Relaxed structures from a DFT study of benzaldehyde adsorbed on dried amorphous SiO2, with strained, exposed Si and 1.4 free OH per nm²

They can include metastable forms and reference structures, such as a clean host or a free molecule. Learned potentials proposed many of the starting structures, and made any amorphous part.

A slab (C7H14O59Si29), relaxed in r2SCAN+rVV10 with the first 34 atoms held:
109
Lattice="12.0481 0 0 -0.1842 12.0409 0 0 0 31" pbc="T T F"
H 6.495 8.504 5
H 1.397 2.37 5.221
H 5.891 4.253 5.189
H 11.44 11.547 5.236
O 0.269 11.591 5.618
O 0.771 2.226 5.933
O 8.161 3.645 6.092
H 10.633 4.226 6.212
Si 6.606 3.958 6.436
Si 6.571 8.685 6.449
Si 0.771 0.764 6.654
O 7.192 10.182 6.744
H 2.94 4.14 6.884
Si 9.444 3.98 7.027
O 5.941 2.668 7.147
O 7.549 7.546 7.092
O 5.076 8.57 7.086
O 2.237 0.405 7.21
O 6.488 5.182 7.481
O 9.145 0.083 7.704
O 11.695 0.874 7.784
O 9.067 5.368 7.81
O 3.884 10.753 7.875
O 9.703 2.679 7.951
Si 7.654 6.183 7.968
Si 7.948 10.878 8
Si 3.326 0.06 8.346
Si 10.2 1.178 8.301
Si 4.285 9.267 8.312
O 8.806 9.659 8.647
O 2.967 8.441 8.835
O 6.863 11.426 9.101
O 5.329 9.28 9.562
O 2.308 11.819 9.685
Si 2.999 4.28 8.364
O 3.074 5.874 8.537
Si 5.359 2.493 8.63
O 4.485 1.14 8.657
O 4.362 3.692 9.017
O 1.773 3.615 9.219
O 7.377 6.417 9.545
O 6.671 2.597 9.56
Si 2.873 7.039 9.609
O 10.41 1.047 9.878
Si 9.171 9.511 10.242
O 1.424 6.791 10.299
O 10.656 10.054 10.543
O 9.186 3.2 10.697
O 4.11 7.122 10.667
Si 7.12 11.606 10.692
Si 7.709 2.53 10.775
Si 1.368 3.284 10.766
O 9.031 7.989 10.769
O 11.816 3.099 10.86
O 8.077 0.959 10.976
Si 10.472 2.212 11
Si 7.739 7.032 10.993
Si 5.054 8.427 10.955
O 8.072 10.37 11.076
Si 2.04 0.27 11.169
O 2.102 1.909 11.259
O 6.471 7.909 11.52
O 0.335 11.858 11.473
O 1.765 4.592 11.694
O 5.862 11.781 11.705
Si 1.205 6.134 11.767
Si 11.342 10.674 11.885
O 4.298 9.367 12.022
O 6.979 3.105 12.073
O 8.056 5.919 12.12
O 11.73 6.095 12.341
O 2.842 11.63 12.274
O 10.404 1.47 12.409
O 0.259 9.483 12.463
O 1.947 7.236 12.735
O 10.147 11.135 12.88
Si 3.62 10.423 13.038
Si 6.314 0.022 13.328
Si 9.426 0.478 13.384
Si 1.2 8.553 13.385
O 7.731 11.684 13.542
Si 7.37 2.736 13.607
Si 8.198 5.723 13.736
O 6.171 1.578 13.899
Si 11.366 6.35 13.922
O 2.462 9.533 13.87
O 4.863 11.131 13.909
O 8.705 1.936 13.95
O 9.769 6.106 14.09
O 7.642 4.249 14.218
H 7.371 7.687 14.399
O 0.064 7.786 14.354
H 11.092 2.325 14.551
O 7.249 6.749 14.558
O 10.47 0.424 14.878
H 1.205 3.084 14.876
O 0.017 5.21 14.87
C 11.327 1.341 14.966
C 1.533 2.139 15.295
H 3.609 2.669 15.414
H 0.774 5.529 15.366
C 0.588 1.115 15.485
C 2.863 1.907 15.597
C 0.797 11.905 15.992
C 3.244 0.671 16.11
H 0.058 11.121 16.1
H 4.288 0.485 16.329
C 2.122 11.696 16.315
H 2.444 10.735 16.694

A slab (C7H14O59Si29), relaxed in r2SCAN+rVV10 with the first 34 atoms held:
109
Lattice="12.0481 0 0 -0.1842 12.0409 0 0 0 31" pbc="T T F"
H 6.495 8.504 5
H 1.397 2.37 5.221
H 5.891 4.253 5.189
H 11.44 11.547 5.236
O 0.269 11.591 5.618
O 0.771 2.226 5.933
O 8.161 3.645 6.092
H 10.633 4.226 6.212
Si 6.606 3.958 6.436
Si 6.571 8.685 6.449
Si 0.771 0.764 6.654
O 7.192 10.182 6.744
H 2.94 4.14 6.884
Si 9.444 3.98 7.027
O 5.941 2.668 7.147
O 7.549 7.546 7.092
O 5.076 8.57 7.086
O 2.237 0.405 7.21
O 6.488 5.182 7.481
O 9.145 0.083 7.704
O 11.695 0.874 7.784
O 9.067 5.368 7.81
O 3.884 10.753 7.875
O 9.703 2.679 7.951
Si 7.654 6.183 7.968
Si 7.948 10.878 8
Si 3.326 0.06 8.346
Si 10.2 1.178 8.301
Si 4.285 9.267 8.312
O 8.806 9.659 8.647
O 2.967 8.441 8.835
O 6.863 11.426 9.101
O 5.329 9.28 9.562
O 2.308 11.819 9.685
Si 2.998 4.282 8.364
O 3.073 5.876 8.538
Si 5.357 2.494 8.63
O 4.485 1.14 8.657
O 4.359 3.693 9.016
O 1.771 3.62 9.22
O 7.377 6.418 9.544
O 6.668 2.604 9.562
Si 2.873 7.04 9.611
O 10.413 1.048 9.877
Si 9.173 9.513 10.242
O 1.425 6.792 10.303
O 10.658 10.058 10.542
O 9.187 3.203 10.691
O 4.111 7.123 10.669
Si 7.123 11.608 10.691
Si 7.71 2.532 10.774
Si 1.369 3.287 10.768
O 9.032 7.991 10.77
O 11.816 3.101 10.863
O 8.078 0.962 10.969
Si 10.471 2.215 10.996
Si 7.739 7.034 10.992
Si 5.054 8.428 10.956
O 8.075 10.373 11.077
Si 2.043 0.273 11.169
O 2.105 1.913 11.258
O 6.472 7.911 11.52
O 0.337 11.864 11.474
O 1.765 4.593 11.698
O 5.867 11.784 11.707
Si 1.206 6.136 11.772
Si 11.346 10.678 11.884
O 4.299 9.37 12.021
O 6.986 3.103 12.076
O 8.055 5.919 12.118
O 11.731 6.098 12.347
O 2.846 11.635 12.273
O 10.399 1.472 12.404
O 0.267 9.487 12.454
O 1.949 7.239 12.739
O 10.154 11.136 12.883
Si 3.623 10.427 13.038
Si 6.321 0.023 13.329
Si 9.435 0.48 13.389
Si 1.203 8.56 13.384
O 7.738 11.686 13.543
Si 7.378 2.736 13.611
Si 8.195 5.728 13.734
O 6.178 1.579 13.902
Si 11.361 6.366 13.924
O 2.464 9.539 13.87
O 4.869 11.132 13.908
O 8.712 1.935 13.96
O 9.763 6.124 14.087
O 7.649 4.25 14.219
H 7.358 7.687 14.399
O 0.061 7.801 14.351
H 11.058 2.366 14.529
O 7.238 6.747 14.555
H 1.148 3.191 14.746
O 10.508 0.445 14.868
C 11.34 1.389 14.93
O 0.007 5.231 14.883
C 1.525 2.264 15.163
H 3.582 2.874 15.202
C 0.626 1.209 15.399
C 2.873 2.086 15.421
H 0.741 5.557 15.406
C 3.318 0.874 15.938
C 0.9 12.021 15.905
H 0.196 11.21 16.048
H 4.374 0.732 16.125
C 2.242 11.867 16.186
H 2.614 10.924 16.565

A slab (C7H14O59Si29), relaxed in r2SCAN+rVV10 with the first 34 atoms held:
109
Lattice="12.0481 0 0 -0.1842 12.0409 0 0 0 31" pbc="T T F"
H 6.495 8.504 5
H 1.397 2.37 5.221
H 5.891 4.253 5.189
H 11.44 11.547 5.236
O 0.269 11.591 5.618
O 0.771 2.226 5.933
O 8.161 3.645 6.092
H 10.633 4.226 6.212
Si 6.606 3.958 6.436
Si 6.571 8.685 6.449
Si 0.771 0.764 6.654
O 7.192 10.182 6.744
H 2.94 4.14 6.884
Si 9.444 3.98 7.027
O 5.941 2.668 7.147
O 7.549 7.546 7.092
O 5.076 8.57 7.086
O 2.237 0.405 7.21
O 6.488 5.182 7.481
O 9.145 0.083 7.704
O 11.695 0.874 7.784
O 9.067 5.368 7.81
O 3.884 10.753 7.875
O 9.703 2.679 7.951
Si 7.654 6.183 7.968
Si 7.948 10.878 8
Si 3.326 0.06 8.346
Si 10.2 1.178 8.301
Si 4.285 9.267 8.312
O 8.806 9.659 8.647
O 2.967 8.441 8.835
O 6.863 11.426 9.101
O 5.329 9.28 9.562
O 2.308 11.819 9.685
Si 2.999 4.279 8.363
O 3.076 5.874 8.533
Si 5.36 2.492 8.631
O 4.486 1.139 8.655
O 4.362 3.691 9.018
O 1.77 3.616 9.215
O 7.377 6.419 9.546
O 6.676 2.595 9.558
Si 2.867 7.037 9.604
O 10.408 1.048 9.883
Si 9.164 9.511 10.242
O 1.415 6.79 10.287
O 10.654 10.047 10.53
O 9.197 3.194 10.701
O 4.101 7.12 10.666
Si 7.111 11.609 10.691
Si 7.717 2.531 10.772
Si 1.372 3.287 10.766
O 9.022 7.992 10.777
O 11.822 3.09 10.873
O 8.075 0.958 10.985
Si 10.479 2.204 11.019
Si 7.731 7.034 10.997
Si 5.043 8.427 10.952
O 8.062 10.37 11.074
Si 2.035 0.278 11.161
O 2.112 1.914 11.251
O 0.324 11.873 11.443
O 6.452 7.894 11.527
O 1.769 4.6 11.683
O 5.828 11.797 11.671
Si 1.203 6.138 11.76
Si 11.342 10.686 11.861
O 4.287 9.362 12.024
O 6.993 3.121 12.066
O 8.045 5.915 12.122
O 11.728 6.093 12.333
O 2.822 11.625 12.266
O 10.4 1.487 12.447
O 0.252 9.506 12.469
O 1.938 7.256 12.715
O 10.147 11.157 12.85
Si 3.602 10.424 13.033
Si 6.273 0.041 13.295
Si 9.389 0.497 13.375
Si 1.19 8.56 13.382
O 7.689 11.692 13.486
Si 7.362 2.743 13.604
Si 8.22 5.734 13.733
O 6.155 1.594 13.868
Si 11.385 6.34 13.921
O 2.45 9.539 13.875
O 4.842 11.144 13.89
O 8.691 1.939 13.976
O 9.782 6.09 14.11
O 7.627 4.265 14.214
O 0.046 7.789 14.337
H 6.472 6.946 14.404
O 7.416 6.883 14.56
H 11.8 4.376 14.868
O 0.101 5.27 14.883
O 10.079 0.138 15.022
H 9.013 10.359 14.967
C 9.777 10.995 15.425
H 9.584 8.535 16.289
C 10.621 10.421 16.421
H -0.003 0.119 16.684
C 10.407 9.073 16.749
C 11.704 11.128 16.969
C 11.27 8.437 17.623
C 0.512 10.482 17.836
H 11.128 7.391 17.863
C 0.294 9.14 18.16
H 1.363 11.006 18.252
H 0.981 8.636 18.829

A slab (C7H14O59Si29), relaxed in r2SCAN+rVV10 with the first 34 atoms held:
109
Lattice="12.0481 0 0 -0.1842 12.0409 0 0 0 31" pbc="T T F"
H 6.495 8.504 5
H 1.397 2.37 5.221
H 5.891 4.253 5.189
H 11.44 11.547 5.236
O 0.269 11.591 5.618
O 0.771 2.226 5.933
O 8.161 3.645 6.092
H 10.633 4.226 6.212
Si 6.606 3.958 6.436
Si 6.571 8.685 6.449
Si 0.771 0.764 6.654
O 7.192 10.182 6.744
H 2.94 4.14 6.884
Si 9.444 3.98 7.027
O 5.941 2.668 7.147
O 7.549 7.546 7.092
O 5.076 8.57 7.086
O 2.237 0.405 7.21
O 6.488 5.182 7.481
O 9.145 0.083 7.704
O 11.695 0.874 7.784
O 9.067 5.368 7.81
O 3.884 10.753 7.875
O 9.703 2.679 7.951
Si 7.654 6.183 7.968
Si 7.948 10.878 8
Si 3.326 0.06 8.346
Si 10.2 1.178 8.301
Si 4.285 9.267 8.312
O 8.806 9.659 8.647
O 2.967 8.441 8.835
O 6.863 11.426 9.101
O 5.329 9.28 9.562
O 2.308 11.819 9.685
Si 2.974 4.294 8.354
O 3.062 5.885 8.531
Si 5.339 2.507 8.634
O 4.483 1.143 8.652
O 4.329 3.697 9.008
O 1.738 3.634 9.196
O 7.391 6.405 9.551
Si 2.858 7.045 9.608
O 6.58 2.653 9.661
O 10.47 1.079 9.868
O 1.398 6.814 10.275
Si 9.104 9.524 10.278
O 9.166 3.248 10.538
O 4.089 7.124 10.674
O 10.515 10.174 10.726
Si 7.072 11.623 10.681
O 8.122 0.937 10.838
Si 7.735 2.513 10.759
Si 1.362 3.325 10.755
O 9.011 7.993 10.787
Si 10.452 2.3 10.918
O 11.805 3.163 10.879
Si 7.733 7.007 11.017
Si 5.044 8.427 10.958
O 7.946 10.333 11.084
Si 2.03 0.294 11.162
O 2.089 1.937 11.223
O 6.444 7.865 11.522
O 0.315 11.911 11.494
O 1.77 4.637 11.658
O 5.802 11.934 11.652
Si 1.2 6.176 11.758
O 4.287 9.417 11.975
Si 11.333 10.762 12.006
O 8.044 5.879 12.139
O 7.227 2.948 12.202
O 10.21 1.599 12.334
O 11.74 6.123 12.349
O 2.824 11.659 12.272
H 4.613 3.177 12.382
O 0.212 9.549 12.546
O 1.942 7.314 12.684
H 5.029 5.581 12.837
Si 3.612 10.437 13.028
Si 9.342 0.524 13.237
O 10.273 11.338 13.15
Si 6.278 0.069 13.287
C 4.217 3.639 13.278
O 7.713 11.713 13.31
Si 1.19 8.586 13.41
C 4.457 4.974 13.531
Si 7.549 2.647 13.77
Si 8.254 5.713 13.766
Si 11.406 6.351 13.949
O 2.452 9.574 13.864
O 4.855 11.178 13.864
O 6.285 1.556 14.013
H 3.286 1.832 13.967
O 9.813 6.095 14.104
C 3.455 2.884 14.171
O 8.839 1.745 14.261
O 7.845 4.175 14.277
H 6.496 7.066 14.328
O 4.876 7.72 14.368
O 0.094 7.784 14.369
O 7.391 6.776 14.588
C 3.895 5.574 14.666
H 11.766 4.396 14.948
O 0.123 5.263 14.884
C 4.067 6.996 14.926
C 2.91 3.469 15.304
C 3.109 4.822 15.54
H 3.386 7.422 15.69
H 2.318 2.879 15.993
H 2.65 5.306 16.395

A slab (C7H14O59Si29), relaxed in r2SCAN+rVV10 with the first 34 atoms held:
109
Lattice="12.0481 0 0 -0.1842 12.0409 0 0 0 31" pbc="T T F"
H 6.495 8.504 5
H 1.397 2.37 5.221
H 5.891 4.253 5.189
H 11.44 11.547 5.236
O 0.269 11.591 5.618
O 0.771 2.226 5.933
O 8.161 3.645 6.092
H 10.633 4.226 6.212
Si 6.606 3.958 6.436
Si 6.571 8.685 6.449
Si 0.771 0.764 6.654
O 7.192 10.182 6.744
H 2.94 4.14 6.884
Si 9.444 3.98 7.027
O 5.941 2.668 7.147
O 7.549 7.546 7.092
O 5.076 8.57 7.086
O 2.237 0.405 7.21
O 6.488 5.182 7.481
O 9.145 0.083 7.704
O 11.695 0.874 7.784
O 9.067 5.368 7.81
O 3.884 10.753 7.875
O 9.703 2.679 7.951
Si 7.654 6.183 7.968
Si 7.948 10.878 8
Si 3.326 0.06 8.346
Si 10.2 1.178 8.301
Si 4.285 9.267 8.312
O 8.806 9.659 8.647
O 2.967 8.441 8.835
O 6.863 11.426 9.101
O 5.329 9.28 9.562
O 2.308 11.819 9.685
Si 2.946 4.278 8.351
O 2.975 5.877 8.472
O 4.479 1.154 8.65
Si 5.338 2.522 8.653
O 4.324 3.721 8.99
O 1.735 3.603 9.22
O 7.358 6.442 9.531
Si 2.851 7.02 9.576
O 6.52 2.66 9.767
O 10.37 1.044 9.882
O 1.414 6.798 10.298
Si 9.179 9.541 10.25
O 9.097 3.213 10.581
O 4.152 7.024 10.563
O 9.036 8.015 10.737
O 10.612 10.136 10.683
Si 7.07 11.571 10.677
Si 1.338 3.283 10.778
Si 10.394 2.27 10.939
Si 7.649 2.546 10.914
O 11.773 3.097 10.867
Si 5.022 8.366 10.907
O 7.96 0.944 11.035
Si 7.741 7.068 10.964
O 8.072 10.385 11.077
Si 2.05 0.264 11.185
O 2.083 1.907 11.253
O 6.45 7.91 11.521
O 0.335 11.88 11.539
O 5.742 11.59 11.591
O 1.724 4.603 11.684
Si 1.199 6.158 11.78
O 4.117 9.228 11.913
Si 11.339 10.731 12.018
O 8.111 5.955 12.061
O 2.855 11.576 12.262
O 10.142 1.58 12.359
O 7.26 3.037 12.391
O 11.745 6.16 12.397
O 0.193 9.51 12.599
O 1.96 7.282 12.701
Si 3.563 10.296 12.99
O 10.194 11.297 13.088
Si 9.241 0.476 13.212
Si 5.997 11.796 13.207
Si 1.21 8.551 13.438
O 7.628 11.615 13.383
O 5.737 1.236 13.666
Si 8.409 5.901 13.662
O 4.893 10.759 13.847
Si 7.834 2.972 13.925
O 2.444 9.519 13.911
Si 11.342 6.501 13.963
O 9.747 6.766 13.975
O 8.664 4.359 14.136
H 6.678 7.229 14.16
O 8.748 1.656 14.284
O 7.146 6.462 14.498
O 0.195 7.778 14.467
H 4.487 4.244 14.742
O 6.557 2.969 14.933
O 11.698 5.263 14.944
C 5.736 1.834 14.971
H 11.053 4.55 14.96
C 3.824 3.469 15.105
H 2.092 4.737 15.211
C 4.321 2.189 15.323
C 2.488 3.742 15.368
H 6.15 1.115 15.691
C 3.484 1.187 15.807
C 1.65 2.741 15.844
H 3.88 0.192 15.981
C 2.148 1.461 16.065
H 0.614 2.965 16.062
H 1.501 0.682 16.45

A slab (C7H14O59Si29), relaxed in r2SCAN+rVV10 with the first 34 atoms held:
109
Lattice="12.0481 0 0 -0.1842 12.0409 0 0 0 31" pbc="T T F"
H 6.495 8.504 5
H 1.397 2.37 5.221
H 5.891 4.253 5.189
H 11.44 11.547 5.236
O 0.269 11.591 5.618
O 0.771 2.226 5.933
O 8.161 3.645 6.092
H 10.633 4.226 6.212
Si 6.606 3.958 6.436
Si 6.571 8.685 6.449
Si 0.771 0.764 6.654
O 7.192 10.182 6.744
H 2.94 4.14 6.884
Si 9.444 3.98 7.027
O 5.941 2.668 7.147
O 7.549 7.546 7.092
O 5.076 8.57 7.086
O 2.237 0.405 7.21
O 6.488 5.182 7.481
O 9.145 0.083 7.704
O 11.695 0.874 7.784
O 9.067 5.368 7.81
O 3.884 10.753 7.875
O 9.703 2.679 7.951
Si 7.654 6.183 7.968
Si 7.948 10.878 8
Si 3.326 0.06 8.346
Si 10.2 1.178 8.301
Si 4.285 9.267 8.312
O 8.806 9.659 8.647
O 2.967 8.441 8.835
O 6.863 11.426 9.101
O 5.329 9.28 9.562
O 2.308 11.819 9.685
Si 2.946 4.278 8.351
O 2.975 5.877 8.472
O 4.479 1.154 8.65
Si 5.338 2.522 8.653
O 4.324 3.721 8.99
O 1.735 3.603 9.22
O 7.358 6.443 9.531
Si 2.85 7.02 9.576
O 6.52 2.66 9.767
O 10.37 1.045 9.882
O 1.414 6.798 10.298
Si 9.179 9.541 10.25
O 9.098 3.213 10.58
O 4.152 7.024 10.563
O 9.036 8.015 10.737
O 10.613 10.136 10.683
Si 7.07 11.571 10.677
Si 1.338 3.283 10.778
Si 10.394 2.27 10.939
Si 7.649 2.546 10.914
O 11.773 3.098 10.867
Si 5.022 8.366 10.908
O 7.959 0.945 11.035
Si 7.74 7.069 10.964
O 8.073 10.385 11.077
Si 2.049 0.264 11.185
O 2.083 1.907 11.253
O 6.45 7.91 11.521
O 0.335 11.88 11.539
O 5.742 11.59 11.591
O 1.724 4.603 11.684
Si 1.199 6.158 11.78
O 4.117 9.228 11.913
Si 11.339 10.731 12.018
O 8.111 5.955 12.061
O 2.854 11.576 12.262
O 10.142 1.581 12.359
O 7.26 3.038 12.391
O 11.745 6.16 12.398
O 0.193 9.51 12.6
O 1.959 7.282 12.702
Si 3.563 10.296 12.99
O 10.194 11.298 13.088
Si 9.24 0.476 13.212
Si 5.997 11.796 13.206
Si 1.209 8.551 13.438
O 7.628 11.615 13.383
O 5.738 1.237 13.664
Si 8.408 5.901 13.662
O 4.893 10.76 13.848
Si 7.834 2.973 13.925
O 2.444 9.519 13.911
Si 11.341 6.502 13.963
O 9.746 6.768 13.974
O 8.663 4.36 14.136
H 6.676 7.228 14.158
O 8.748 1.657 14.284
O 7.144 6.462 14.497
O 0.194 7.778 14.467
H 4.487 4.245 14.721
O 6.556 2.969 14.932
O 11.693 5.264 14.946
C 5.732 1.836 14.968
H 11.045 4.553 14.962
C 3.821 3.473 15.085
H 2.091 4.744 15.18
C 4.316 2.195 15.313
C 2.485 3.75 15.343
H 6.143 1.118 15.69
C 3.478 1.196 15.8
C 1.645 2.752 15.823
H 3.872 0.201 15.981
H 0.608 2.979 16.037
C 2.141 1.473 16.052
H 1.492 0.696 16.439
